Relaxed point defects in CdBe4Te5 (I-4)

Each is one defect in a periodic cell, named by the atoms that it adds and removes. Nearby atoms may have rearranged, and its site needn't be the most stable one. Unless it was free, the lattice is the bulk crystal's, which may come from another functional.

One interstitial H atom (Be20Cd5HTe25, charge +1), loosely relaxed in r2SCAN:
51
Lattice="0 9.1973 -5.8536 9.1973 0 -5.8536 -4.5986 -4.5986 -8.7804" pbc="T T T"
Be 1.797 3.674 -17.547
Te 2.608 5.612 -16.27
Te 4.619 0.012 -16.107
Te 1.044 2.006 -15.914
Be 2.845 0.917 -14.633
Be -0.883 2.828 -14.643
Cd 4.614 4.601 -14.622
Te 2.004 -1.015 -13.371
Te -1.984 1.061 -13.33
Te 0.039 4.607 -13.171
Te 5.657 -2.579 -13.005
Te 3.612 2.58 -12.982
Te 5.647 6.603 -12.985
Be 3.639 -1.868 -11.797
Be 5.634 1.839 -11.836
Cd 0.006 -0.012 -11.706
Be -3.673 1.8 -11.711
Be 1.837 3.719 -11.702
Be -1.744 5.512 -11.7
Be 7.444 5.523 -11.69
Be 3.735 7.435 -11.702
Te 4.901 -0.14 -10.466
Te -2.589 3.608 -10.431
Te 6.641 3.576 -10.432
Te 2.646 5.638 -10.422
Te -1.002 -2.006 -10.064
Te 1.004 2.043 -10.091
Te -0.939 7.177 -10.068
Te 8.194 7.203 -10.057
H 3.89 0.85 -9.466
Be 0.918 -2.816 -8.804
Be -2.796 -0.901 -8.801
Be 8.313 2.822 -8.791
Be -0.905 2.881 -8.813
Cd 4.644 4.611 -8.794
Be 0.978 6.379 -8.774
Be 6.522 -0.966 -8.718
Be 2.467 1.09 -8.462
Te -1.92 1.035 -7.564
Te 2.039 -1.03 -7.492
Te 7.201 1.038 -7.498
Te 2.033 8.19 -7.488
Te 0.026 4.624 -7.311
Te 3.589 2.667 -7.078
Be 5.52 1.761 -5.851
Cd 0.006 9.185 -5.862
Cd 0.029 0.022 -5.837
Be 1.771 3.738 -5.795
Te 4.623 0.006 -4.381
Te 1.046 2.019 -4.199
Be 2.839 0.914 -2.914

One interstitial H atom (Be20Cd5HTe25, charge -1), loosely relaxed in r2SCAN:
51
Lattice="0 9.1973 -5.8536 9.1973 0 -5.8536 -4.5986 -4.5986 -8.7804" pbc="T T T"
Be 1.748 3.658 -17.572
Te 2.578 5.598 -16.312
Te 4.589 -0.024 -16.122
Te 1.007 1.963 -15.957
Be 2.813 0.893 -14.651
Be -0.895 2.815 -14.678
Cd 4.597 4.69 -14.588
Te 2.006 -1.065 -13.417
Te -1.979 1.113 -13.297
Te -0.001 4.601 -13.205
Te 5.617 -2.622 -13.029
Te 3.576 2.591 -13.039
Te 5.628 6.638 -12.975
Be 3.672 -1.812 -11.765
Be 5.492 1.742 -11.767
Be 3.684 7.423 -11.814
Cd 0.032 -0.041 -11.748
Be -3.664 1.853 -11.657
Be 1.783 3.673 -11.734
Be -1.775 5.515 -11.715
Be 8.128 5.09 -11.232
Te 2.615 5.619 -10.487
Te 6.565 3.463 -10.389
Te -2.601 3.63 -10.392
Te 4.592 -0.034 -10.31
Te -1.029 -2.022 -10.095
Te 1.03 1.984 -10.116
Te -1.023 7.213 -10.11
Te 8.202 7.21 -10.02
Be -0.906 2.788 -8.85
Be 0.931 6.394 -8.883
Be 0.909 -2.821 -8.827
Be 6.32 -0.964 -8.787
Be -2.833 -0.933 -8.803
Be 2.859 0.909 -8.798
Be 8.241 2.697 -8.755
Cd 4.533 4.503 -8.761
Te 1.972 -1.019 -7.552
Te -2.012 1.015 -7.55
Te 7.196 0.93 -7.483
Te 0.021 4.596 -7.487
Te 2.013 8.146 -7.526
Te 3.554 2.517 -7.133
Cd -0.006 -0.003 -5.913
Be 5.486 1.725 -5.943
Cd 0.008 9.139 -5.876
Be 1.087 4.056 -5.382
H 0.005 4.569 -4.608
Te 4.58 -0.017 -4.415
Te 0.983 1.929 -4.186
Be 2.821 0.885 -2.938

One interstitial H atom (Be20Cd5HTe25, atomic moments summing to 0.6 μB), loosely relaxed in r2SCAN:
51
Lattice="0 9.1973 -5.8536 9.1973 0 -5.8536 -4.5986 -4.5986 -8.7804" pbc="T T T"
Be 1.8 3.683 -17.539
Te 2.618 5.631 -16.287
Te 4.62 0.013 -16.101
Te 1.05 1.996 -15.916
Be 2.849 0.915 -14.617
Be -0.875 2.829 -14.642
Cd 4.579 4.605 -14.6
Te 2.039 -1.024 -13.353
Te -1.985 1.085 -13.298
Te 0.052 4.609 -13.18
Te 5.673 -2.65 -13.083
Te 3.618 2.568 -12.963
Te 5.645 6.609 -12.995
Be 3.743 -1.866 -11.809
Be 5.621 1.763 -11.792
Cd 0.048 0.022 -11.696
Be -3.681 1.82 -11.696
Be 1.829 3.701 -11.693
Be -1.741 5.514 -11.716
Be 7.423 5.514 -11.684
Be 3.72 7.441 -11.727
Te 4.964 -0.206 -10.508
Te -2.618 3.635 -10.42
Te 6.626 3.557 -10.429
Te 2.675 5.621 -10.433
Te -0.985 -1.995 -10.083
Te 0.966 2.085 -10.065
Te -0.917 7.156 -10.064
Te 8.186 7.199 -10.061
H 3.689 0.946 -9.4
Be 0.938 -2.792 -8.801
Be 6.499 -0.969 -8.773
Be -2.782 -0.907 -8.804
Be 8.293 2.818 -8.778
Be -0.928 2.894 -8.819
Cd 4.633 4.565 -8.765
Be 0.995 6.344 -8.794
Be 2.59 1.138 -8.541
Te -1.925 1.044 -7.569
Te 2.044 -0.995 -7.51
Te 7.169 1.032 -7.505
Te 2.052 8.162 -7.513
Te 0.024 4.624 -7.288
Te 3.557 2.713 -7.006
Cd -0.001 9.15 -5.917
Cd 0.027 0.006 -5.849
Be 5.504 1.788 -5.843
Be 1.774 3.756 -5.745
Te 4.625 0.003 -4.382
Te 1.026 2.012 -4.18
Be 2.841 0.913 -2.917
